Relaxed surfaces of Ba4Sr3IClF12 (P-6)

Miller indices refer to the conventional cell with roughly a = 10.5 Å, c = 4.2 Å. A slab's termination, or an adsorbate's site, needn't be the most stable one. Unless it was free, the lattice is the bulk crystal's, which may come from another functional.

A (10-10) slab (8 Ba, 2 Cl, 24 F, 2 I and 6 Sr atoms), relaxed in r2SCAN with the first 19 atoms held:
42
Lattice="4.1998 0 0 0 10.4491 0 0 0 32.6374" pbc="T T F"
Ba 2.1 1.785 12.696
F 0 7.597 12.805
F 0 3.188 13.386
F 2.1 5.218 13.703
Ba 2.1 7.7 14.365
I 0 0 14.839
F 2.1 2.827 15.515
Sr 0 4.091 15.662
F 0 6.587 15.688
F 2.1 8.45 16.949
Ba 2.1 0.964 17.457
F 0 2.666 17.759
Cl 2.1 5.225 17.856
Sr 0 7.691 17.971
F 0 10.114 18.326
F 2.1 1.632 19.938
Sr 0 3.892 19.934
F 2.1 8.824 19.926
F 0 6.42 20.12
F 2.1 3.392 7.938
Ba 2.1 6.069 8.509
Cl 2.1 0.151 8.865
F 0 7.581 8.913
Sr 0 2.442 8.984
F 0 4.822 9.25
Sr 0 9.149 10.826
F 2.1 3.594 10.853
F 2.1 6.703 10.913
F 0 1.235 11.119
Ba 0 5.226 11.846
F 2.1 9.593 12.027
Ba 0 0.042 20.88
F 2.1 4.403 21.128
Ba 2.1 6.954 21.747
F 0 2.456 21.836
F 0 8.419 22.44
F 2.1 0.082 22.71
Ba 2.1 2.657 23.425
I 0 5.467 24.272
F 0 1.482 24.505
Sr 0 9.569 24.591
F 2.1 9.119 25.419

A (10-10) slab (8 Ba, 2 Cl, 24 F, 2 I and 6 Sr atoms), relaxed in r2SCAN with the first 19 atoms held:
42
Lattice="4.1998 0 0 0 10.4491 0 0 0 32.2986" pbc="T T F"
F 2.1 2.827 12.539
Sr 0 4.091 12.685
F 0 6.587 12.711
F 2.1 8.45 13.972
Ba 2.1 0.964 14.48
F 0 2.666 14.782
Cl 2.1 5.225 14.879
Sr 0 7.691 14.994
F 0 10.114 15.349
F 2.1 8.824 16.949
F 2.1 1.632 16.961
Sr 0 3.892 16.957
F 0 6.42 17.143
Ba 0 0 17.895
F 2.1 4.397 18.125
Ba 2.1 7.01 18.768
F 0 2.372 18.878
F 0 8.412 19.459
F 2.1 10.442 19.775
F 2.1 7.432 7.624
F 2.1 3.898 7.987
F 0 0.925 8.202
Sr 0 9.002 8.16
Ba 0 5.208 8.67
F 2.1 9.605 9.244
Ba 2.1 1.827 9.596
F 0 7.443 9.905
F 0 3.266 10.337
F 2.1 5.288 10.599
Ba 2.1 7.69 11.445
I 0 0.043 11.841
Ba 2.1 2.486 20.362
I 0 5.222 20.983
F 0 1.374 21.634
F 2.1 8.031 21.631
Sr 0 9.259 21.811
F 2.1 3.353 23.014
Ba 2.1 6.166 23.675
F 0 7.657 23.656
Sr 0 2.465 23.778
Cl 2.1 0.288 23.958
F 0 4.709 24.62

A (11-20) slab (8 Ba, 2 Cl, 24 F, 2 I and 6 Sr atoms), relaxed in r2SCAN with the first 16 atoms held:
42
Lattice="4.1998 0 0 0 18.0984 0 0 0 26.5845" pbc="T T F"
Ba 2.1 9.922 11.339
F 2.1 17.164 11.493
F 0 3.865 11.762
F 0 8.297 11.929
Ba 2.1 14.684 12.161
Ba 0 0 13.125
F 2.1 1.88 13.131
Cl 2.1 6.033 13.125
I 0 12.066 13.125
F 0 15.553 13.46
F 2.1 9.279 13.952
Sr 0 3.839 14.258
Sr 0 8.111 14.457
F 2.1 17.152 14.749
F 2.1 14.176 15.124
F 0 1.563 15.162
Cl 2.1 14.963 8.039
F 2.1 0.226 8.819
Sr 0 13.035 9.226
Sr 0 17.2 9.304
F 2.1 4.93 9.818
F 0 10.765 9.816
F 2.1 7.636 10.112
F 2.1 12.743 10.329
Ba 2.1 2.592 10.646
Sr 0 6.287 10.61
F 0 15.065 10.561
F 0 1.053 10.707
F 2.1 3.613 15.556
F 0 5.877 15.708
Sr 0 15.225 15.786
F 0 10.007 16.022
Ba 2.1 11.653 16.014
Ba 2.1 0.909 16.612
F 0 13.034 16.798
F 2.1 8.002 16.861
F 0 17.304 16.949
Ba 2.1 5.454 17.43
Ba 0 8.996 18.316
F 2.1 10.45 18.423
F 0 6.541 18.647
I 0 2.832 18.756

A (12-30) slab (12 Ba, 3 Cl, 36 F, 3 I and 9 Sr atoms), relaxed in r2SCAN with the first 29 atoms held:
63
Lattice="4.1998 0 0 0 27.6457 0 0 0 28.341" pbc="T T F"
F 2.1 3.822 12.112
Sr 0 10.192 12.236
Ba 2.1 26.085 12.159
Sr 0 17.419 12.297
Ba 2.1 21.254 12.252
Ba 0 1.975 12.46
Sr 0 5.959 12.848
Ba 2.1 13.876 12.969
F 0 19.769 13.139
F 0 27.184 13.271
F 0 12.365 13.365
I 0 23.696 13.6
F 0 15.386 13.812
F 0 8.288 13.851
F 2.1 6.054 14.117
F 2.1 1.353 14.235
F 0 3.895 14.165
F 2.1 10.623 14.455
Cl 2.1 17.772 14.741
F 2.1 21.117 14.94
F 2.1 26.146 15.165
F 2.1 13.696 15.532
Ba 2.1 8.313 15.58
Ba 2.1 3.482 15.673
Sr 0 20.065 15.657
Sr 0 27.293 15.717
Ba 0 11.848 15.881
Sr 0 15.832 16.268
Ba 2.1 23.75 16.39
Cl 2.1 25.633 8.018
F 2.1 1.432 8.169
Sr 0 0.336 8.839
Ba 2.1 3.978 9.632
Sr 0 23.918 9.573
F 0 2.477 9.861
F 0 5.16 10.47
F 0 26.167 10.496
F 0 21.827 10.58
F 2.1 23.872 10.691
F 2.1 0.779 11.025
Cl 2.1 7.937 11.388
F 2.1 18.741 11.535
F 2.1 11.336 11.604
F 2.1 16.016 11.713
F 0 1.913 16.391
F 0 9.385 16.732
F 0 22.217 16.784
F 0 25.28 16.989
F 0 18.132 17.292
I 0 5.892 17.358
F 2.1 11.263 17.616
F 0 13.813 17.556
F 2.1 15.893 17.58
F 2.1 20.462 17.988
F 2.1 23.161 19.025
Sr 0 9.791 19.125
Ba 2.1 13.507 19.12
Ba 2.1 18.073 19.058
Ba 0 21.734 19.249
F 2.1 9.068 19.749
F 0 12.037 19.784
F 0 19.397 20.029
I 0 15.807 20.866

A (21-30) slab (12 Ba, 3 Cl, 36 F, 3 I and 9 Sr atoms), relaxed in r2SCAN with the first 27 atoms held:
63
Lattice="4.1998 0 0 0 27.6457 0 0 0 27.3084" pbc="T T F"
Sr 0 7.713 11.596
F 0 21.826 11.566
F 2.1 3.173 11.806
F 0 15.209 12.022
Ba 0 17.772 12.174
Ba 2.1 0.207 12.296
F 0 5.346 12.388
F 2.1 19.617 12.536
F 0 26.145 12.568
Cl 2.1 23.696 13.314
F 2.1 13.542 13.396
F 0 9.312 13.45
Ba 2.1 10.863 13.644
F 2.1 16.536 13.591
F 2.1 7.29 13.816
Ba 2.1 4.728 14.003
Sr 0 21.328 14.013
Sr 0 14.402 14.334
I 0 1.975 14.454
F 0 18.922 14.47
F 2.1 26.728 14.741
F 0 11.952 14.987
Sr 0 25.486 15.016
F 2.1 20.945 15.226
F 0 5.336 15.443
Ba 0 7.899 15.594
Ba 2.1 17.979 15.716
F 2.1 17.957 7.544
Sr 0 17.402 8.446
F 0 15.205 9.183
Cl 2.1 5.622 9.822
F 0 19.352 9.864
F 2.1 23.268 9.856
Ba 2.1 20.859 10.322
F 2.1 17.182 10.39
F 2.1 25.848 10.645
Sr 0 3.639 10.713
Ba 2.1 14.427 10.692
I 0 11.622 10.753
Sr 0 24.473 10.88
F 0 1.274 10.979
F 2.1 8.724 11.423
F 0 16.385 15.653
F 0 23.088 15.821
F 2.1 9.629 15.99
Cl 2.1 13.593 16.768
F 2.1 3.812 16.95
F 0 27.121 16.907
F 2.1 6.693 17.085
Ba 2.1 1.096 17.232
Sr 0 11.552 17.39
Ba 2.1 22.328 17.438
F 2.1 24.964 17.355
Sr 0 4.68 17.714
F 0 9.136 17.909
I 0 19.547 18.211
F 0 2.339 18.276
F 2.1 10.886 18.693
F 0 23.204 18.842
Ba 0 25.665 18.945
Ba 2.1 8.294 19.024
F 0 6.601 19.299
F 2.1 27.097 19.348
